Relaxed point defects in GaSe (C2/m)

Each is one defect in a periodic cell, named by the atoms that it adds and removes. Nearby atoms may have rearranged, and its site needn't be the most stable one. Unless it was free, the lattice is the bulk crystal's, which may come from another functional.

One Ga vacancy (Ga23Se24, charge +1), relaxed in r2SCAN+rVV10:
47
Lattice="-8.3008 5.6351 0.0001 -2.4977 3.7568 9.4941 8.3008 9.3919 -0.0001" pbc="T T T"
Se -5.871 7.555 0.502
Se 2.448 9.338 0.539
Se 2.484 13.128 0.506
Ga -7.395 5.62 0.793
Ga 0.897 11.245 0.818
Ga 0.807 3.764 0.899
Ga 0.794 7.539 0.918
Se 2.274 5.652 1.522
Ga -4.973 7.58 2.787
Ga 3.375 9.295 2.828
Ga 3.303 13.137 2.814
Se -3.48 5.658 3.05
Se 4.85 11.272 3.038
Se -3.329 13.178 3.035
Se -0.347 3.621 3.134
Se -3.641 9.521 3.105
Se -0.108 11.248 3.11
Se -0.125 14.997 3.083
Se -0.352 7.665 3.157
Ga 0.907 5.642 3.612
Ga -7.138 7.494 3.953
Ga 1.226 9.37 3.988
Ga 1.186 13.13 3.99
Ga -3.552 9.363 5.435
Ga -3.525 13.142 5.375
Ga -3.652 5.637 5.487
Ga 4.647 11.271 5.465
Se 1.142 5.627 6.073
Se -2.347 3.753 6.369
Se -7.306 7.503 6.39
Se -2.32 7.483 6.408
Se 1.007 9.347 6.436
Se -2.327 11.246 6.405
Se 0.945 13.132 6.425
Se -2.336 15.049 6.399
Ga -5.711 9.366 6.595
Ga 2.526 11.266 6.641
Ga -5.665 13.164 6.564
Ga -5.772 5.61 6.662
Ga -3.392 7.552 8.671
Ga -3.384 11.266 8.672
Ga 4.925 13.138 8.662
Ga -3.384 15.03 8.679
Se -5.01 9.419 8.933
Se -4.978 13.146 8.913
Se -4.948 5.639 8.97
Se 3.326 11.273 8.953

One Ga vacancy (Ga23Se24, charge +3), loosely relaxed in r2SCAN+rVV10:
47
Lattice="-8.3008 5.6351 0.0001 -2.4977 3.7568 9.4941 8.3008 9.3919 -0.0001" pbc="T T T"
Se 2.538 5.55 0.3
Se 2.549 9.37 0.387
Se -5.832 7.498 0.485
Se 2.49 13.166 0.471
Ga 1.007 7.44 0.739
Ga 0.954 11.26 0.732
Ga 0.886 3.724 0.799
Ga -7.431 5.639 0.789
Ga 3.179 5.9 2.595
Ga 3.543 9.439 2.568
Ga -5.114 7.527 2.812
Ga 3.306 13.248 2.758
Se -0.097 3.939 3.04
Se -3.457 5.751 3.06
Se 0.065 11.12 3.075
Se 4.878 11.385 3.063
Se -3.375 13.169 3.089
Se -0.163 15.021 3.076
Se 0.96 6.924 3.22
Se -3.787 9.576 3.213
Ga -7.245 7.609 3.933
Ga 1.323 9.278 4.011
Ga 1.186 13.164 3.985
Ga -3.737 5.627 5.485
Ga 4.598 11.302 5.522
Ga -3.797 9.445 5.63
Ga -3.764 13.161 5.551
Se -2.389 3.788 6.381
Se 0.929 5.605 6.422
Se -7.381 7.486 6.384
Se -2.502 7.543 6.379
Se 0.94 9.336 6.383
Se 0.868 13.094 6.404
Se -2.418 15.029 6.375
Se -2.486 11.283 6.485
Ga -5.868 5.589 6.67
Ga 2.466 11.263 6.674
Ga -5.893 13.053 6.806
Ga -6.008 9.427 6.924
Ga -3.434 7.48 8.714
Ga 4.881 13.151 8.668
Ga -3.407 15.039 8.687
Ga -3.464 11.294 8.823
Se -5.028 5.62 8.968
Se 3.306 11.267 8.976
Se -5.001 9.374 9.115
Se -5.003 13.188 9.08

One Ga vacancy (Ga23Se24, charge -1), relaxed in r2SCAN+rVV10:
47
Lattice="-8.3008 5.6351 0.0001 -2.4977 3.7568 9.4941 8.3008 9.3919 -0.0001" pbc="T T T"
Se 2.461 5.64 0.383
Se 2.536 9.44 0.498
Se 2.492 13.148 0.54
Se -5.735 7.465 0.556
Ga 0.949 3.694 0.781
Ga -7.378 5.655 0.813
Ga 0.925 7.569 0.766
Ga 0.898 11.269 0.789
Ga 2.616 5.643 2.832
Ga 3.394 9.472 2.827
Ga 3.388 13.179 2.849
Ga -4.891 7.465 2.872
Se 5.013 11.326 3.037
Se -3.267 5.631 3.058
Se 4.577 7.353 3.072
Se -3.7 9.585 3.096
Se -0.111 11.267 3.078
Se -0.094 15.054 3.097
Se 0.521 4.016 3.177
Se 0.497 7.289 3.161
Ga -6.984 7.485 4.036
Ga 1.298 9.443 3.992
Ga 1.232 13.147 3.978
Ga -3.691 5.627 5.472
Ga -3.854 9.413 5.527
Ga 4.583 11.272 5.459
Ga -3.875 13.106 5.506
Se -2.462 14.966 6.327
Se -2.377 3.732 6.372
Se -7.415 7.466 6.449
Se -2.436 7.544 6.357
Se 0.875 9.399 6.408
Se -2.474 11.269 6.395
Se 0.899 13.124 6.412
Se 0.795 5.606 6.547
Ga -5.823 5.615 6.617
Ga 2.468 11.241 6.625
Ga 2.328 7.399 6.678
Ga -5.95 9.465 6.703
Ga -3.404 15.003 8.644
Ga -3.379 7.494 8.678
Ga -3.429 11.31 8.701
Ga 4.937 13.14 8.656
Se -4.967 5.612 8.933
Se 3.34 11.278 8.942
Se -4.94 9.376 9.009
Se -5.012 13.179 8.997

One Ga vacancy (Ga23Se24, charge -3), relaxed in r2SCAN+rVV10:
47
Lattice="-8.3008 5.6351 0.0001 -2.4977 3.7568 9.4941 8.3008 9.3919 -0.0001" pbc="T T T"
Se -5.832 7.501 0.579
Se 2.438 9.398 0.554
Se 2.426 13.148 0.562
Se 2.418 5.635 0.662
Ga 0.849 11.249 0.841
Ga 0.888 3.778 0.88
Ga -7.426 5.673 0.857
Ga 0.861 7.473 0.866
Ga -4.931 7.581 2.887
Ga 3.354 9.362 2.877
Ga 3.317 13.177 2.877
Se -3.394 5.631 3.042
Se -3.428 9.408 3.035
Se 4.891 11.318 3.049
Se -3.393 13.211 3.03
Se 0 3.801 3.146
Se -0.014 7.479 3.137
Se -0.128 11.278 3.128
Se -0.115 15.041 3.133
Ga 2.21 5.641 3.574
Ga -7.074 7.552 3.998
Ga 1.206 9.349 3.992
Ga 1.184 13.148 4.005
Ga -3.815 9.408 5.378
Ga -3.841 13.095 5.362
Ga -3.716 5.655 5.463
Ga 4.556 11.256 5.47
Se -2.474 11.262 6.342
Se -2.431 3.741 6.385
Se -7.415 7.491 6.449
Se -2.437 7.525 6.368
Se 0.872 9.37 6.447
Se 0.886 13.134 6.446
Se -2.477 14.991 6.379
Ga -5.839 5.641 6.619
Se 0.809 5.598 6.588
Ga 2.379 7.386 6.612
Ga -5.895 9.47 6.628
Ga 2.439 11.226 6.629
Ga -3.354 7.519 8.684
Ga -3.387 11.278 8.673
Ga 4.9 13.143 8.683
Ga -3.425 14.993 8.667
Se -4.981 5.633 8.935
Se 3.309 11.269 8.948
Se -5.005 13.144 8.943
Se -4.961 9.378 8.954

One Ga vacancy (Ga23Se24, charge +2, atomic moments summing to 0.7 μB), relaxed in r2SCAN+rVV10:
47
Lattice="-8.3008 5.6351 0.0001 -2.4977 3.7568 9.4941 8.3008 9.3919 -0.0001" pbc="T T T"
Se 2.503 5.562 0.329
Se 2.58 9.401 0.447
Se -5.837 7.49 0.496
Se 2.489 13.147 0.494
Ga 0.877 3.714 0.817
Ga -7.426 5.614 0.79
Ga 1.013 7.5 0.761
Ga 0.941 11.238 0.767
Ga 3.083 5.965 2.638
Ga 3.508 9.497 2.716
Ga -5.112 7.509 2.82
Ga 3.332 13.208 2.794
Se 4.99 11.406 3.043
Se -0.093 3.826 3.054
Se -3.443 5.748 3.062
Se -0.032 11.111 3.069
Se -3.387 13.167 3.075
Se -0.159 14.954 3.072
Se 0.871 7.01 3.206
Se -3.864 9.603 3.216
Ga -7.256 7.525 3.934
Ga 1.41 9.344 3.986
Ga 1.196 13.087 3.962
Ga -3.727 5.624 5.486
Ga 4.614 11.317 5.474
Ga -3.752 13.16 5.517
Ga -3.806 9.444 5.627
Se -2.372 3.79 6.385
Se 0.936 5.611 6.402
Se -7.379 7.474 6.388
Se -2.494 7.547 6.377
Se 0.94 9.355 6.371
Se 0.877 13.087 6.39
Se -2.418 15.032 6.359
Se -2.484 11.281 6.473
Ga 2.485 11.256 6.648
Ga -5.863 5.577 6.657
Ga 2.409 7.439 6.768
Ga -5.996 9.43 6.899
Ga -3.43 7.48 8.712
Ga 4.889 13.151 8.665
Ga -3.39 15.038 8.678
Ga -3.443 11.316 8.817
Se -5.025 5.618 8.958
Se 3.316 11.271 8.955
Se -5.009 13.195 9.047
Se -4.987 9.385 9.103

One Ga vacancy (Ga23Se24, charge -2, atomic moments summing to 0.7 μB), relaxed in r2SCAN+rVV10:
47
Lattice="-8.3008 5.6351 0.0001 -2.4977 3.7568 9.4941 8.3008 9.3919 -0.0001" pbc="T T T"
Se 2.46 9.427 0.546
Se 2.412 5.639 0.56
Se -5.815 7.471 0.586
Se 2.437 13.148 0.563
Ga 0.89 3.727 0.848
Ga -7.435 5.654 0.848
Ga 0.863 7.531 0.835
Ga 0.846 11.266 0.829
Ga -4.942 7.499 2.899
Ga 3.337 9.44 2.877
Ga 3.325 13.18 2.876
Se -3.346 5.622 3.062
Ga 2.495 5.638 3.145
Se 4.687 7.46 3.06
Se -3.606 9.494 3.078
Se -0.161 11.28 3.113
Se 4.933 11.329 3.057
Se -0.147 15.037 3.126
Se 0.239 3.907 3.185
Se 0.214 7.38 3.172
Ga -7.067 7.504 4.027
Ga 1.207 9.409 4.006
Ga 1.176 13.145 4.003
Ga -3.727 5.635 5.479
Ga -3.836 9.397 5.473
Ga 4.554 11.263 5.48
Ga -3.862 13.117 5.455
Se -2.423 3.735 6.393
Se -2.445 7.522 6.37
Se 0.851 9.388 6.445
Se -2.485 11.268 6.374
Se 0.87 13.126 6.441
Se -2.479 14.983 6.375
Se -7.433 7.479 6.463
Ga -5.856 5.627 6.629
Se 0.79 5.6 6.56
Ga 2.335 7.392 6.633
Ga 2.435 11.232 6.639
Ga -5.935 9.471 6.661
Ga -3.384 7.513 8.687
Ga -3.427 11.288 8.691
Ga 4.892 13.147 8.68
Ga -3.441 14.995 8.674
Se -4.995 5.633 8.945
Se -4.975 9.376 8.988
Se 3.304 11.276 8.957
Se -5.03 13.153 8.968

One Se vacancy (Ga24Se23, charge +2), relaxed in r2SCAN+rVV10:
47
Lattice="-8.3008 5.6351 0.0001 -2.4977 3.7568 9.4941 8.3008 9.3919 -0.0001" pbc="T T T"
Ga -7.176 5.628 0.294
Se 2.473 5.656 0.542
Se -5.749 7.565 0.484
Se 2.534 13.075 0.524
Se 2.449 9.387 0.555
Ga 0.893 3.794 0.817
Ga 0.857 7.514 0.823
Ga 0.851 11.24 0.847
Ga -4.863 7.48 2.759
Ga -4.95 11.32 2.84
Ga 3.416 13.205 2.802
Ga 3.313 9.383 2.856
Se -3.323 5.637 3.048
Se -3.387 9.421 3.024
Se 4.9 11.267 3.041
Se -0.034 3.719 3.139
Se -0.144 7.524 3.114
Se -3.362 13.193 3.055
Se -0.087 11.333 3.162
Ga 1.237 5.702 4.03
Ga 1.204 9.349 4.052
Ga -6.773 7.859 4.207
Ga 1.494 12.798 4.233
Ga -3.743 5.646 5.488
Ga -3.744 9.382 5.455
Ga 4.517 11.24 5.463
Ga -3.758 13.137 5.475
Se -2.457 3.727 6.36
Se -2.42 7.505 6.366
Se -2.442 11.251 6.369
Se -2.45 15.021 6.382
Se 0.845 5.621 6.451
Se -7.468 7.478 6.467
Se 0.827 9.356 6.476
Se 0.817 13.148 6.505
Ga -5.86 5.614 6.664
Ga 2.435 7.497 6.661
Ga -5.871 9.409 6.659
Ga 2.397 11.21 6.685
Ga 4.794 13.137 8.607
Ga -3.388 7.528 8.656
Ga -3.413 11.276 8.66
Ga -3.417 14.999 8.672
Se -5.001 9.386 8.938
Se -4.975 5.649 8.976
Se 3.29 11.254 8.969
Se -5.01 13.145 8.967

One Se vacancy (Ga24Se23, charge -2), loosely relaxed in r2SCAN+rVV10:
47
Lattice="-8.3008 5.6351 0.0001 -2.4977 3.7568 9.4941 8.3008 9.3919 -0.0001" pbc="T T T"
Se 2.435 5.637 0.586
Se 2.453 9.368 0.588
Se -5.727 7.502 0.742
Se 2.566 13.182 0.73
Ga 0.891 3.702 0.82
Ga -7.364 5.66 0.854
Ga 0.846 7.513 0.861
Ga 0.946 11.323 0.866
Ga 3.283 9.385 2.91
Ga -5.043 11.273 2.919
Se -0.248 3.816 3.042
Se 4.885 11.18 3.049
Se -0.184 7.512 3.142
Se -3.424 9.506 3.086
Se -0.142 11.251 3.1
Se -3.451 13.143 3.072
Ga 3.541 13.258 3.106
Se -0.114 15.031 3.114
Ga -4.856 7.48 3.159
Ga 1.116 5.6 4.037
Ga -7.142 7.607 4.022
Ga 1.154 9.387 4.042
Ga 1.261 13.112 4.021
Ga -4.01 5.676 4.67
Ga -3.694 9.363 5.508
Ga 4.633 11.271 5.478
Ga -3.719 13.137 5.503
Se -2.426 3.811 6.225
Se -2.431 7.421 6.229
Ga -5.73 5.616 6.448
Se -2.4 11.262 6.417
Se -2.372 14.991 6.382
Se 0.886 5.593 6.494
Se -7.428 7.487 6.513
Se 0.898 9.37 6.486
Se 0.908 13.108 6.498
Ga -5.832 9.322 6.647
Ga 2.503 11.269 6.63
Ga 2.46 7.48 6.653
Ga -3.299 7.442 8.547
Ga 5.057 13.169 8.548
Ga -3.404 11.256 8.688
Ga -3.324 15.049 8.681
Se -4.898 5.604 8.81
Se 3.418 11.303 8.941
Se -4.912 9.335 8.961
Se -4.948 13.171 8.966

One Se vacancy (Ga24Se23, charge -4), loosely relaxed in r2SCAN+rVV10:
47
Lattice="-8.3008 5.6351 0.0001 -2.4977 3.7568 9.4941 8.3008 9.3919 -0.0001" pbc="T T T"
Se 2.393 13.141 0.535
Se 2.371 5.601 0.617
Se -5.977 7.535 0.585
Se 2.391 9.355 0.566
Ga 0.747 3.716 0.927
Ga -7.487 5.618 0.874
Ga 0.807 7.492 0.875
Ga 0.853 11.303 0.851
Ga -4.4 4.313 2.714
Ga -4.569 7.031 2.826
Ga 3.307 9.415 2.887
Ga -5.018 11.211 2.934
Se 4.886 11.202 3.03
Se -3.416 9.44 3.119
Se -0.038 11.326 3.14
Se -3.47 13.128 3.081
Se -0.198 3.749 3.199
Se -0.186 7.504 3.161
Se -0.047 15.009 3.159
Ga -6.826 7.509 3.93
Ga 1.626 13.215 3.895
Ga 1.133 5.584 4.045
Ga 1.171 9.4 4.009
Ga -3.367 5.694 4.853
Ga 4.577 11.31 5.43
Ga -3.756 9.334 5.521
Ga -3.768 13.15 5.506
Ga -5.521 5.636 6.366
Se -7.368 7.433 6.432
Se -2.476 11.28 6.444
Se 0.98 13.169 6.396
Se -2.456 14.997 6.411
Se -2.412 3.684 6.455
Se 0.836 5.604 6.483
Se -2.41 7.581 6.548
Se 0.864 9.395 6.453
Ga 2.398 7.488 6.636
Ga 2.46 11.297 6.595
Ga -5.899 9.312 6.655
Ga -3.478 7.529 8.745
Ga -3.483 11.242 8.715
Ga 4.884 13.143 8.683
Ga -3.439 15.028 8.703
Se -5.008 5.623 8.885
Se 3.256 11.252 8.948
Se -5.1 9.415 9.009
Se -5.052 13.149 8.961

One Se vacancy (Ga24Se23, charge -3, atomic moments summing to 0.6 μB), relaxed in r2SCAN+rVV10:
47
Lattice="-8.3008 5.6351 0.0001 -2.4977 3.7568 9.4941 8.3008 9.3919 -0.0001" pbc="T T T"
Se 2.433 9.38 0.548
Se 2.402 13.175 0.536
Se 2.434 5.589 0.587
Se -5.962 7.512 0.571
Ga 0.872 7.487 0.849
Ga 0.878 11.309 0.82
Ga 0.8 3.725 0.916
Ga -7.507 5.628 0.866
Ga -4.737 4.346 2.815
Ga -4.752 6.959 2.839
Ga 3.364 9.471 2.856
Ga -4.936 11.181 2.889
Se 4.844 11.403 3.029
Se -3.421 13.145 3.048
Se -0.101 7.492 3.142
Se -3.422 9.277 3.085
Se -0.046 11.3 3.118
Se -0.15 15.02 3.148
Se -0.108 3.741 3.211
Ga 1.232 5.593 4.045
Ga -6.926 7.448 3.986
Ga 1.231 9.398 4.003
Ga 1.405 13.216 3.97
Ga -3.397 5.677 4.968
Ga 4.568 11.345 5.443
Ga -3.736 9.297 5.502
Ga -3.748 13.142 5.47
Ga -5.551 5.642 6.438
Se -7.385 7.446 6.447
Se 0.885 9.384 6.439
Se -2.454 11.255 6.388
Se 0.934 13.171 6.425
Se -2.454 15.019 6.362
Se -2.422 3.712 6.478
Se 0.876 5.602 6.472
Ga 2.434 7.487 6.633
Se -2.396 7.551 6.551
Ga 2.45 11.299 6.601
Ga -5.87 9.313 6.656
Ga -3.425 11.238 8.683
Ga 4.854 13.146 8.7
Ga -3.414 15.042 8.665
Ga -3.454 7.528 8.756
Se -5.009 5.637 8.937
Se 3.258 11.245 8.945
Se -4.996 13.147 8.948
Se -5.061 9.423 9.007

One interstitial Ga atom (Ga25Se24, charge +3), relaxed in r2SCAN+rVV10:
49
Lattice="-8.3008 5.6351 0.0001 -2.4977 3.7568 9.4941 8.3008 9.3919 -0.0001" pbc="T T T"
Se -5.647 7.513 0.427
Se 2.591 5.725 0.486
Se 2.475 9.375 0.521
Se 2.584 13.058 0.5
Ga 1.118 3.803 0.596
Ga -7.183 5.611 0.616
Ga 0.871 7.505 0.787
Ga 0.891 11.245 0.811
Ga -1.552 1.899 2.035
Ga -4.866 7.581 2.756
Ga 3.202 9.232 2.833
Ga -4.898 11.269 2.767
Ga 3.229 13.324 2.801
Se -0.057 3.702 2.855
Se -0.027 15.127 2.892
Se -3.318 9.435 2.99
Se -3.366 13.188 3.046
Se -3.4 5.636 3.082
Se -0.164 7.495 3.082
Se -0.157 11.26 3.098
Se 4.632 11.28 3.175
Ga -6.964 7.567 3.946
Ga 1.32 5.834 4.048
Ga 1.123 9.364 4.053
Ga 1.166 12.995 4.07
Ga -3.694 9.416 5.414
Ga -3.65 5.629 5.536
Ga -3.733 13.141 5.475
Ga 4.565 11.231 5.648
Se -2.341 3.725 6.308
Se -2.341 7.521 6.266
Se 0.871 5.597 6.414
Se -7.431 7.514 6.36
Se -2.394 11.271 6.352
Se -2.388 14.996 6.395
Ga -5.91 5.612 6.487
Se 0.843 9.371 6.476
Se 0.823 13.135 6.48
Ga 2.447 7.505 6.645
Ga -5.806 9.381 6.586
Ga 2.405 11.234 6.715
Ga -3.221 7.633 8.553
Ga -3.398 11.266 8.63
Ga 5.064 13.038 8.602
Ga -3.405 14.985 8.68
Se -4.939 9.346 8.903
Se -4.996 13.13 8.944
Se 3.371 11.301 8.981
Se -4.673 5.638 9.113

One interstitial Ga atom (Ga25Se24, charge -1), loosely relaxed in r2SCAN+rVV10:
49
Lattice="-8.3008 5.6351 0.0001 -2.4977 3.7568 9.4941 8.3008 9.3919 -0.0001" pbc="T T T"
Se -5.738 7.54 0.463
Se 2.493 13.143 0.522
Ga -7.332 5.682 0.608
Se 2.52 5.698 0.568
Se 2.461 9.407 0.622
Ga 0.962 3.782 0.821
Ga 0.881 7.529 0.855
Ga 0.886 11.309 0.947
Ga -1.499 2.288 1.701
Se -0.347 15.148 2.676
Ga -4.974 7.461 2.809
Se -3.301 5.614 2.91
Ga 3.251 9.288 2.937
Ga -4.934 11.302 2.885
Ga 3.253 13.238 2.881
Se -3.407 9.393 3.035
Se -0.109 7.536 3.143
Se -3.352 13.168 3.096
Se 0.222 3.73 3.18
Se 4.727 11.228 3.152
Se -0.046 11.408 3.217
Ga 1.272 5.71 4.066
Ga -6.899 6.79 4.147
Ga 1.14 9.451 4.081
Ga 1.244 13.565 4.201
Ga -3.699 5.584 5.332
Ga -3.735 9.366 5.452
Ga -3.691 13.143 5.524
Ga 4.545 11.223 5.584
Se -2.353 3.714 6.226
Ga -5.927 5.556 6.306
Se -2.384 7.47 6.272
Se -2.39 11.231 6.378
Se -2.362 15.005 6.433
Se 0.933 5.631 6.483
Se -7.443 7.52 6.507
Se 0.885 9.347 6.519
Ga -5.848 9.324 6.611
Se 0.856 13.039 6.64
Ga 2.49 7.505 6.679
Ga 2.433 11.247 6.739
Ga 4.989 13.174 8.493
Se -4.939 5.644 8.648
Ga -3.308 7.515 8.594
Ga -3.371 11.249 8.669
Ga -3.339 15.017 8.744
Se -4.93 9.37 8.919
Se 3.426 11.301 9.011
Se -4.941 13.147 8.987

One interstitial Ga atom (Ga25Se24, charge -3), loosely relaxed in r2SCAN+rVV10:
49
Lattice="-8.3008 5.6351 0.0001 -2.4977 3.7568 9.4941 8.3008 9.3919 -0.0001" pbc="T T T"
Se 2.322 5.656 0.431
Se -5.892 7.514 0.43
Se 2.294 13.069 0.478
Ga 0.795 3.755 0.684
Ga -7.492 5.629 0.713
Se 2.361 9.459 0.66
Ga 0.802 7.592 0.816
Ga 0.626 11.264 1.003
Ga 3.257 5.654 2.734
Ga -5.021 7.528 2.74
Se 4.835 7.427 2.771
Ga 3.291 13.102 2.752
Se -3.464 5.643 2.924
Se -3.455 9.4 2.95
Ga 3.36 9.353 2.855
Se 4.865 11.282 2.861
Se -0.171 3.77 2.993
Se -0.128 15.038 3.014
Se -0.128 7.547 3.118
Se -0.097 11.231 3.419
Ga 1.174 5.628 3.937
Ga -7.135 7.544 3.904
Ga 1.245 13.159 4.012
Ga 1.301 9.356 4.118
Ga -3.782 5.623 5.37
Ga -3.72 9.477 5.395
Ga 4.93 10.925 5.43
Ga -3.303 13.367 5.382
Ga -1.451 15.005 5.565
Se -2.468 7.517 6.25
Se -2.46 3.822 6.279
Se 0.878 5.665 6.328
Se -7.423 7.604 6.334
Ga 2.628 11.293 6.347
Se -2.344 11.184 6.368
Se 0.809 13.25 6.362
Ga -5.901 5.674 6.516
Se 1.001 9.325 6.491
Ga -5.829 9.47 6.542
Ga -5.59 13.148 6.471
Se -2.213 14.352 7.853
Ga -3.467 7.558 8.521
Ga 4.842 13.176 8.536
Ga -3.384 11.511 8.59
Se -5.042 5.703 8.818
Se -4.974 9.463 8.846
Se 3.093 11.466 8.803
Se -5.323 13.019 8.981
Ga -3.969 15.057 9.309

One interstitial Ga atom (Ga25Se24, charge +2, atomic moments summing to 0.7 μB), loosely relaxed in r2SCAN+rVV10:
49
Lattice="-8.3008 5.6351 0.0001 -2.4977 3.7568 9.4941 8.3008 9.3919 -0.0001" pbc="T T T"
Se 2.482 5.657 0.535
Se -5.748 7.564 0.494
Se 2.524 13.102 0.478
Se 2.473 9.368 0.59
Ga -7.265 5.658 0.697
Ga 0.916 3.77 0.798
Ga 0.86 7.506 0.84
Ga 0.903 11.252 0.833
Ga 6.103 9.365 1.661
Ga -4.922 7.555 2.803
Ga -5.032 11.209 2.841
Ga 3.322 13.229 2.774
Se -3.382 5.652 2.997
Se -3.361 9.438 3.028
Ga 3.118 9.384 2.96
Se 0.068 15.043 3.036
Se -0.123 3.751 3.078
Se -0.188 7.488 3.122
Se 4.774 11.228 3.108
Se -0.165 11.301 3.099
Se -3.525 13.192 3.126
Ga 1.155 5.641 4.032
Ga -7.017 7.622 4.021
Ga 1.231 13.058 4.014
Ga 1.016 9.372 4.093
Ga -3.683 5.648 5.433
Ga -3.697 9.405 5.46
Ga 4.599 11.234 5.568
Ga -3.724 13.153 5.592
Se -2.336 3.744 6.266
Se -2.37 7.515 6.332
Se -7.395 7.496 6.426
Se -2.387 11.267 6.4
Se 0.899 13.138 6.423
Se -2.351 15.009 6.404
Se 0.881 5.607 6.456
Se 0.831 9.382 6.522
Ga -5.817 5.621 6.575
Ga -5.815 9.386 6.634
Ga 2.427 11.238 6.635
Ga 2.418 7.505 6.688
Ga 5.046 13.176 8.533
Ga -3.337 7.563 8.627
Ga -3.408 11.273 8.683
Ga -3.364 14.982 8.688
Se -4.9 5.632 8.887
Se -4.976 9.384 8.943
Se 3.408 11.321 8.927
Se -4.995 13.164 8.984

One interstitial Ga atom (Ga25Se24, charge -2, atomic moments summing to 0.6 μB), loosely relaxed in r2SCAN+rVV10:
49
Lattice="-8.3008 5.6351 0.0001 -2.4977 3.7568 9.4941 8.3008 9.3919 -0.0001" pbc="T T T"
Se 2.316 5.641 0.418
Se -5.889 7.545 0.435
Se 2.3 13.131 0.52
Ga 0.785 3.753 0.723
Se 2.374 9.435 0.672
Ga -7.512 5.671 0.805
Ga 0.805 7.576 0.81
Ga 0.706 11.271 1.07
Ga 3.209 5.625 2.717
Se 4.789 7.408 2.739
Ga -5.065 7.542 2.746
Se 4.778 11.346 2.823
Ga 3.223 13.198 2.773
Se -3.48 5.684 2.941
Se -3.482 9.403 2.947
Ga 3.324 9.362 2.881
Se -0.208 3.76 3.021
Se -0.159 7.556 3.113
Se -0.234 15.02 3.198
Se -0.137 11.258 3.415
Ga 1.136 5.627 3.937
Ga -7.169 7.535 3.951
Ga 1.248 9.358 4.107
Ga 1.201 13.168 4.084
Ga -3.453 13.215 5.249
Ga 4.869 11.245 5.316
Ga -3.796 5.708 5.377
Ga -3.762 9.46 5.391
Ga -1.921 15.063 5.417
Se -2.438 3.914 6.275
Se 0.861 5.663 6.346
Se -2.463 7.558 6.285
Se -2.381 11.2 6.33
Se -7.472 7.547 6.378
Ga 2.66 7.473 6.437
Ga 2.695 11.188 6.442
Se 1.013 9.341 6.502
Ga -5.881 9.43 6.547
Se 1.018 13.058 6.484
Ga -5.895 5.656 6.563
Se -1.671 14.495 7.696
Ga -3.472 7.54 8.56
Ga -3.4 11.338 8.584
Ga 4.886 13.198 8.564
Se 3.305 11.318 8.829
Se -5.045 5.677 8.855
Se -5.02 9.425 8.865
Se -5.124 13.069 8.879
Ga -3.588 14.966 8.99

One interstitial Se atom (Ga24Se25, charge +2), relaxed in r2SCAN+rVV10:
49
Lattice="-8.3008 5.6351 0.0001 -2.4977 3.7568 9.4941 8.3008 9.3919 -0.0001" pbc="T T T"
Se 2.441 5.616 0.512
Se 2.49 9.358 0.507
Se 2.487 13.143 0.547
Se -5.798 7.442 0.555
Ga 0.98 3.678 0.831
Ga 0.861 7.517 0.808
Ga 0.915 11.257 0.808
Ga -7.43 5.603 0.868
Se -1.562 2.772 1.607
Ga 3.302 9.273 2.797
Ga -4.947 11.233 2.803
Ga -4.887 7.466 2.859
Ga 3.286 13.236 2.863
Se -3.372 9.379 3.026
Se -3.371 13.121 3.01
Se -3.315 5.6 3.053
Se -0.102 7.529 3.126
Se -0.114 11.261 3.088
Se 4.775 11.281 3.101
Se 0.134 3.708 3.226
Se -0.116 14.996 3.162
Ga 1.199 9.428 4.015
Ga 1.178 13.107 4.021
Ga 1.297 5.797 4.099
Ga -6.974 7.344 4.08
Ga -3.634 5.614 5.484
Ga -3.702 9.392 5.461
Ga -3.692 13.128 5.454
Ga 4.633 11.245 5.588
Se -2.334 3.733 6.389
Se -2.346 7.508 6.388
Se 0.915 9.382 6.429
Se -2.374 11.249 6.359
Se 0.884 13.111 6.443
Se -2.352 14.984 6.371
Ga -5.876 5.612 6.463
Se 0.902 5.633 6.482
Se -7.416 7.496 6.473
Ga 2.501 7.512 6.639
Ga -5.824 9.379 6.619
Ga 2.463 11.255 6.671
Ga -3.445 7.551 8.601
Ga -3.387 11.29 8.632
Ga 4.946 13.098 8.664
Ga -3.363 15.002 8.66
Se -4.98 5.592 8.798
Se -4.973 9.414 8.931
Se -4.97 13.155 8.946
Se 3.338 11.25 8.956

One interstitial Se atom (Ga24Se25, charge +4), relaxed in r2SCAN+rVV10:
49
Lattice="-8.3008 5.6351 0.0001 -2.4977 3.7568 9.4941 8.3008 9.3919 -0.0001" pbc="T T T"
Se -5.771 7.515 0.491
Se 2.469 13.067 0.527
Se 2.486 5.652 0.55
Se 2.391 9.42 0.628
Ga -7.331 5.655 0.743
Ga 0.915 3.744 0.795
Ga 0.854 7.457 0.816
Ga 0.798 11.269 0.799
Ga -4.257 3.692 2.3
Ga 3.841 9.593 2.501
Se 5.612 11.268 2.633
Ga -4.936 7.56 2.79
Ga -4.982 11.274 2.843
Se -3.285 5.719 3.018
Se -3.376 9.433 3.025
Se -0.441 11.264 3.045
Se -0.022 3.753 3.111
Se -0.111 7.431 3.133
Se -3.4 13.181 3.066
Se 0.09 14.986 3.09
Ga 1.271 5.59 4.106
Ga -6.974 7.556 4.06
Ga 0.393 9.399 4.297
Ga 0.662 13.012 4.258
Se 2.781 11.265 4.472
Ga 5.205 11.321 5.104
Ga -3.773 5.622 5.423
Ga -3.793 9.395 5.443
Ga -3.854 13.169 5.478
Se -2.314 3.825 6.282
Se -2.461 7.497 6.3
Se -2.429 15.002 6.318
Se -7.444 7.491 6.449
Se -2.507 11.305 6.368
Se 0.813 5.582 6.492
Ga -5.878 5.631 6.6
Ga 2.353 7.46 6.681
Se 0.571 9.243 6.687
Ga -5.866 9.374 6.675
Se 0.642 13.246 6.653
Ga 1.922 11.227 6.88
Ga -3.348 7.537 8.622
Ga 4.969 13.158 8.566
Ga -3.461 15.01 8.59
Ga -3.448 11.272 8.67
Se -4.918 5.615 8.843
Se 3.334 11.305 8.804
Se -4.979 9.363 8.969
Se -5.02 13.169 8.963
